Relaxed structures from a DFT study of SiIN(C(CH3)(NCH3))(CH3) adsorbed on Si-terminated IrSi(011) (axes b < a < c)

They can include metastable forms and reference structures, such as a clean host or a free molecule. Learned potentials proposed many of the starting structures, and made any amorphous part.

A slab (C4H9IIr48N2Si49), relaxed in rev-vdW-DF2 with the first 48 atoms held:
113
Lattice="13.176 0 0 -5.5698 11.9409 0 0 0 25" pbc="T T F"
Si 6.923 2.416 6
Si -0.296 2.818 6
Si 2.237 5.401 6
Si 8.194 5.803 6
Si -2.449 8.386 6
Si 3.507 8.788 6
Si 6.04 11.371 6
Si -1.179 11.774 6
Ir 0.398 0.6 6.788
Ir 4.62 2.107 6.788
Ir 8.888 3.585 6.788
Ir -0.066 5.092 6.788
Ir 4.201 6.571 6.788
Ir 8.423 8.078 6.788
Ir -0.485 9.556 6.788
Ir 3.737 11.063 6.788
Ir 6.696 0.194 7.05
Ir 10.963 1.672 7.05
Ir 2.009 3.179 7.05
Ir 6.277 4.657 7.05
Ir -2.677 6.164 7.05
Ir 1.59 7.643 7.05
Ir 5.812 9.15 7.05
Ir -3.096 10.628 7.05
Si 2.703 0.961 7.837
Si 8.66 1.364 7.837
Si 11.193 3.947 7.837
Si 3.973 4.349 7.837
Si 6.506 6.932 7.837
Si -0.713 7.334 7.837
Si 1.82 9.917 7.837
Si 7.777 10.319 7.837
Si 12.434 0.724 8.916
Si 5.215 1.126 8.916
Si 7.747 3.709 8.916
Si 0.528 4.111 8.916
Si 3.061 6.694 8.916
Si 9.018 7.096 8.916
Si -1.625 9.68 8.916
Si 4.331 10.082 8.916
Ir 10.131 0.415 9.704
Ir 1.222 1.894 9.704
Ir 5.444 3.401 9.704
Ir 9.712 4.879 9.704
Ir 0.758 6.386 9.704
Ir 5.025 7.864 9.704
Ir -3.929 9.371 9.704
Ir 0.339 10.849 9.704
Ir -1.363 2.978 9.902
Ir 2.831 4.478 9.905
Ir -1.85 7.475 9.905
Ir 2.427 8.953 9.919
Ir 6.634 10.457 9.915
Ir -2.257 11.929 9.912
Ir 7.552 1.535 9.979
Ir 7.1 5.956 9.967
Si 3.503 2.266 10.732
Si 9.544 2.668 10.691
Si -1.181 5.266 10.72
Si 4.787 5.648 10.714
Si 7.309 8.255 10.729
Si 0.135 8.618 10.734
Si -4.549 11.601 10.729
Si 2.611 11.228 10.767
Si 0.078 2.091 11.871
Si 6.098 2.455 11.857
Si 8.602 5.069 11.871
Si 1.447 5.456 11.883
Si 3.897 8.092 11.875
Si -3.246 8.43 11.878
Si -0.77 11.066 11.886
Si 5.223 11.415 11.88
Ir 10.918 1.822 12.518
Ir 6.821 0.244 12.644
Ir 2.125 3.233 12.575
Ir -2.547 6.202 12.558
Ir 1.597 7.777 12.585
Ir 5.952 9.221 12.595
Ir -3.091 10.774 12.577
Ir -0.519 4.272 12.738
Ir 4.17 1.318 12.788
Ir 6.318 4.772 12.764
Ir 3.701 5.828 12.802
Ir 7.983 7.273 12.758
Ir -1.012 8.808 12.781
Ir 3.299 10.266 12.817
Ir 7.466 11.799 12.775
Ir 8.326 2.795 12.873
Si 1.83 1.019 13.409
Si 4.34 3.586 13.423
Si -0.306 6.557 13.399
Si 5.637 7.037 13.411
Si 8.212 9.553 13.401
Si 0.952 9.968 13.425
Si 9.102 0.591 13.469
Si 10.372 3.976 13.556
Si 7.381 3.937 14.644
H -1.216 2.64 15.391
N 10.43 4.06 15.413
N 8.341 5.037 15.738
C -1.523 3.496 16.009
H -0.695 4.223 16.014
H 6.54 6.079 16.007
C 9.604 4.8 16.15
H 7.993 7.048 16.322
I 5.968 2.775 16.418
C 7.545 6.051 16.448
H 11.459 3.134 17.028
C 10.067 5.422 17.434
H 9.897 6.508 17.389
H 7.436 5.812 17.516
H -2.044 5.254 17.605
H 9.496 5.036 18.292

A slab (C4H9IIr48N2Si49), relaxed in rev-vdW-DF2 with the first 48 atoms held:
113
Lattice="13.176 0 0 -5.5698 11.9409 0 0 0 25" pbc="T T F"
Si 6.923 2.416 6
Si -0.296 2.818 6
Si 2.237 5.401 6
Si 8.194 5.803 6
Si -2.449 8.386 6
Si 3.507 8.788 6
Si 6.04 11.371 6
Si -1.179 11.774 6
Ir 0.398 0.6 6.788
Ir 4.62 2.107 6.788
Ir 8.888 3.585 6.788
Ir -0.066 5.092 6.788
Ir 4.201 6.571 6.788
Ir 8.423 8.078 6.788
Ir -0.485 9.556 6.788
Ir 3.737 11.063 6.788
Ir 6.696 0.194 7.05
Ir 10.963 1.672 7.05
Ir 2.009 3.179 7.05
Ir 6.277 4.657 7.05
Ir -2.677 6.164 7.05
Ir 1.59 7.643 7.05
Ir 5.812 9.15 7.05
Ir -3.096 10.628 7.05
Si 2.703 0.961 7.837
Si 8.66 1.364 7.837
Si 11.193 3.947 7.837
Si 3.973 4.349 7.837
Si 6.506 6.932 7.837
Si -0.713 7.334 7.837
Si 1.82 9.917 7.837
Si 7.777 10.319 7.837
Si 12.434 0.724 8.916
Si 5.215 1.126 8.916
Si 7.747 3.709 8.916
Si 0.528 4.111 8.916
Si 3.061 6.694 8.916
Si 9.018 7.096 8.916
Si -1.625 9.68 8.916
Si 4.331 10.082 8.916
Ir 10.131 0.415 9.704
Ir 1.222 1.894 9.704
Ir 5.444 3.401 9.704
Ir 9.712 4.879 9.704
Ir 0.758 6.386 9.704
Ir 5.025 7.864 9.704
Ir -3.929 9.371 9.704
Ir 0.339 10.849 9.704
Ir -1.37 2.979 9.905
Ir 2.832 4.483 9.9
Ir -1.848 7.475 9.912
Ir 2.43 8.957 9.919
Ir 6.635 10.458 9.918
Ir -2.259 11.928 9.912
Ir 7.543 1.526 9.958
Ir 7.104 5.957 9.974
Si 3.52 2.269 10.726
Si 9.525 2.663 10.705
Si -1.172 5.261 10.738
Si 4.804 5.639 10.706
Si 7.304 8.261 10.748
Si 0.134 8.624 10.738
Si -4.55 11.604 10.745
Si 2.612 11.234 10.764
Si 0.085 2.126 11.879
Si 6.109 2.493 11.878
Si 8.586 5.111 11.869
Si 1.449 5.48 11.868
Si 3.923 8.12 11.876
Si -3.242 8.466 11.882
Si -0.763 11.094 11.884
Si 5.245 11.437 11.882
Ir 10.937 1.854 12.542
Ir 2.146 3.254 12.525
Ir 6.83 0.283 12.644
Ir -2.532 6.245 12.581
Ir 1.618 7.81 12.581
Ir 5.957 9.244 12.633
Ir -3.081 10.804 12.6
Ir 4.19 1.351 12.779
Ir -0.488 4.326 12.8
Ir 6.301 4.768 12.784
Ir 3.696 5.837 12.757
Ir 7.985 7.302 12.78
Ir -1.001 8.839 12.795
Ir 3.305 10.291 12.822
Ir 7.479 11.836 12.795
Ir 8.369 2.843 12.978
Si 9.106 0.609 13.449
Si 1.854 1.06 13.412
Si 10.383 4.041 13.405
Si -0.271 6.611 13.407
Si 5.63 7.039 13.431
Si 8.219 9.586 13.413
Si 0.966 10 13.428
Si 4.305 3.625 13.607
Si 7.137 3.799 14.701
H 2.577 4.996 15.336
N 4.138 3.612 15.458
N 6.221 2.685 15.828
H 2.083 3.445 16.039
C 2.898 4.185 16.005
H 8.047 1.703 16.109
C 4.96 2.914 16.237
H 6.627 0.702 16.459
I 8.227 5.259 16.455
C 7.047 1.714 16.559
H 3.074 4.608 17.004
C 4.502 2.345 17.545
H 4.691 1.261 17.555
H 7.149 1.983 17.621
H 3.434 2.507 17.709
H 5.068 2.781 18.383

A slab (C4H9IIr48N2Si49), relaxed in rev-vdW-DF2 with the first 48 atoms held:
113
Lattice="13.176 0 0 -5.5698 11.9409 0 0 0 25" pbc="T T F"
Si 6.923 2.416 6
Si -0.296 2.818 6
Si 2.237 5.401 6
Si 8.194 5.803 6
Si -2.449 8.386 6
Si 3.507 8.788 6
Si 6.04 11.371 6
Si -1.179 11.774 6
Ir 0.398 0.6 6.788
Ir 4.62 2.107 6.788
Ir 8.888 3.585 6.788
Ir -0.066 5.092 6.788
Ir 4.201 6.571 6.788
Ir 8.423 8.078 6.788
Ir -0.485 9.556 6.788
Ir 3.737 11.063 6.788
Ir 6.696 0.194 7.05
Ir 10.963 1.672 7.05
Ir 2.009 3.179 7.05
Ir 6.277 4.657 7.05
Ir -2.677 6.164 7.05
Ir 1.59 7.643 7.05
Ir 5.812 9.15 7.05
Ir -3.096 10.628 7.05
Si 2.703 0.961 7.837
Si 8.66 1.364 7.837
Si 11.193 3.947 7.837
Si 3.973 4.349 7.837
Si 6.506 6.932 7.837
Si -0.713 7.334 7.837
Si 1.82 9.917 7.837
Si 7.777 10.319 7.837
Si 12.434 0.724 8.916
Si 5.215 1.126 8.916
Si 7.747 3.709 8.916
Si 0.528 4.111 8.916
Si 3.061 6.694 8.916
Si 9.018 7.096 8.916
Si -1.625 9.68 8.916
Si 4.331 10.082 8.916
Ir 10.131 0.415 9.704
Ir 1.222 1.894 9.704
Ir 5.444 3.401 9.704
Ir 9.712 4.879 9.704
Ir 0.758 6.386 9.704
Ir 5.025 7.864 9.704
Ir -3.929 9.371 9.704
Ir 0.339 10.849 9.704
Ir 3.313 0.001 9.919
Ir 7.518 1.502 9.918
Ir -1.375 2.973 9.912
Ir 7.12 5.965 9.905
Ir -1.854 7.468 9.9
Ir 6.642 10.461 9.912
Ir 2.857 4.511 9.957
Ir 2.418 8.943 9.974
Si 9.509 2.649 10.745
Si -1.166 5.254 10.726
Si 4.838 5.648 10.706
Si 7.318 8.246 10.739
Si 0.118 8.624 10.706
Si 2.618 11.246 10.748
Si -4.552 11.61 10.738
Si 3.496 2.278 10.764
Si 0.121 2.139 11.884
Si 6.129 2.482 11.882
Si 8.575 5.112 11.879
Si 1.424 5.479 11.878
Si 3.901 8.097 11.87
Si -3.237 8.466 11.868
Si -0.763 11.105 11.876
Si 5.248 11.452 11.882
Ir 6.252 4.84 12.542
Ir -2.539 6.24 12.526
Ir 6.841 0.289 12.634
Ir 10.979 1.849 12.601
Ir 2.145 3.269 12.643
Ir 5.958 9.231 12.581
Ir -3.068 10.796 12.581
Ir 4.189 1.336 12.822
Ir 8.363 2.881 12.795
Ir -0.496 4.337 12.78
Ir 8.003 7.312 12.801
Ir 1.615 7.753 12.783
Ir -0.99 8.823 12.757
Ir 3.299 10.288 12.78
Ir 7.489 11.825 12.795
Ir 3.684 5.83 12.979
Si 9.103 0.631 13.413
Si 1.85 1.045 13.428
Si 4.42 3.595 13.45
Si 10.344 4.046 13.412
Si 5.698 7.027 13.405
Si 8.219 9.598 13.407
Si 0.944 10.025 13.431
Si -0.381 6.611 13.607
Si 2.45 6.785 14.702
H -2.099 7.994 15.338
N -0.548 6.6 15.459
N 1.534 5.671 15.828
H -2.605 6.444 16.035
C -1.785 7.179 16.005
H 3.359 4.686 16.107
C 0.274 5.902 16.238
H 1.938 3.688 16.462
I 3.535 8.247 16.457
C 2.36 4.7 16.559
H -1.608 7.598 17.005
C -0.183 5.337 17.549
H 0.009 4.254 17.564
H 2.465 4.97 17.62
H -1.252 5.497 17.712
H 0.382 5.779 18.384

A slab (C4H9IIr48N2Si49), relaxed in rev-vdW-DF2 with the first 48 atoms held:
113
Lattice="13.176 0 0 -5.5698 11.9409 0 0 0 25" pbc="T T F"
Si 6.923 2.416 6
Si -0.296 2.818 6
Si 2.237 5.401 6
Si 8.194 5.803 6
Si -2.449 8.386 6
Si 3.507 8.788 6
Si 6.04 11.371 6
Si -1.179 11.774 6
Ir 0.398 0.6 6.788
Ir 4.62 2.107 6.788
Ir 8.888 3.585 6.788
Ir -0.066 5.092 6.788
Ir 4.201 6.571 6.788
Ir 8.423 8.078 6.788
Ir -0.485 9.556 6.788
Ir 3.737 11.063 6.788
Ir 6.696 0.194 7.05
Ir 10.963 1.672 7.05
Ir 2.009 3.179 7.05
Ir 6.277 4.657 7.05
Ir -2.677 6.164 7.05
Ir 1.59 7.643 7.05
Ir 5.812 9.15 7.05
Ir -3.096 10.628 7.05
Si 2.703 0.961 7.837
Si 8.66 1.364 7.837
Si 11.193 3.947 7.837
Si 3.973 4.349 7.837
Si 6.506 6.932 7.837
Si -0.713 7.334 7.837
Si 1.82 9.917 7.837
Si 7.777 10.319 7.837
Si 12.434 0.724 8.916
Si 5.215 1.126 8.916
Si 7.747 3.709 8.916
Si 0.528 4.111 8.916
Si 3.061 6.694 8.916
Si 9.018 7.096 8.916
Si -1.625 9.68 8.916
Si 4.331 10.082 8.916
Ir 10.131 0.415 9.704
Ir 1.222 1.894 9.704
Ir 5.444 3.401 9.704
Ir 9.712 4.879 9.704
Ir 0.758 6.386 9.704
Ir 5.025 7.864 9.704
Ir -3.929 9.371 9.704
Ir 0.339 10.849 9.704
Ir 3.317 0.001 9.921
Ir 7.522 1.511 9.909
Ir -1.377 2.97 9.912
Ir 2.847 4.486 9.924
Ir 7.106 5.96 9.914
Ir -1.857 7.466 9.899
Ir 2.428 8.953 9.933
Ir 6.644 10.462 9.914
Si 9.512 2.648 10.747
Si -1.174 5.251 10.725
Si 7.32 8.24 10.742
Si 0.105 8.646 10.69
Si 2.61 11.252 10.718
Si -4.545 11.607 10.742
Si 3.511 2.272 10.761
Si 4.798 5.635 10.783
Si 3.952 8.086 11.844
Si 0.122 2.133 11.883
Si 6.128 2.493 11.89
Si 8.571 5.11 11.876
Si 1.477 5.438 11.857
Si -3.233 8.467 11.874
Si -0.734 11.08 11.92
Si 5.275 11.472 11.88
Ir 6.859 0.268 12.595
Ir 10.983 1.85 12.617
Ir 2.176 3.276 12.619
Ir 6.255 4.853 12.587
Ir -2.542 6.234 12.555
Ir 1.627 7.774 12.554
Ir 5.98 9.251 12.59
Ir -3.047 10.796 12.596
Ir 3.321 10.262 12.715
Ir 4.206 1.337 12.827
Ir 8.361 2.873 12.791
Ir -0.484 4.326 12.769
Ir 8.013 7.313 12.809
Ir -0.982 8.818 12.759
Ir 7.512 11.833 12.81
Ir 3.709 5.911 13.141
Si 9.097 0.607 13.407
Si 1.875 1.05 13.433
Si 10.338 4.041 13.408
Si -0.336 6.601 13.448
Si 5.731 7.058 13.44
Si 8.239 9.601 13.415
Si 4.412 3.617 13.478
Si 1.023 9.953 13.541
Si 2.424 7.185 14.632
H -0.83 10.78 15.336
N 1.094 9.967 15.401
N 2.924 8.534 15.766
C 0.05 10.825 15.994
I 0.35 6.317 16.148
H 4.624 7.371 16.139
C 2.124 9.561 16.146
H 0.369 11.877 16.056
H 4.87 9.11 16.403
C 4.156 8.282 16.532
H -0.243 10.45 16.984
C 2.439 10.254 17.439
H 3.487 10.59 17.427
H 3.952 8.125 17.602
H 1.806 11.129 17.599
H 2.326 9.569 18.294
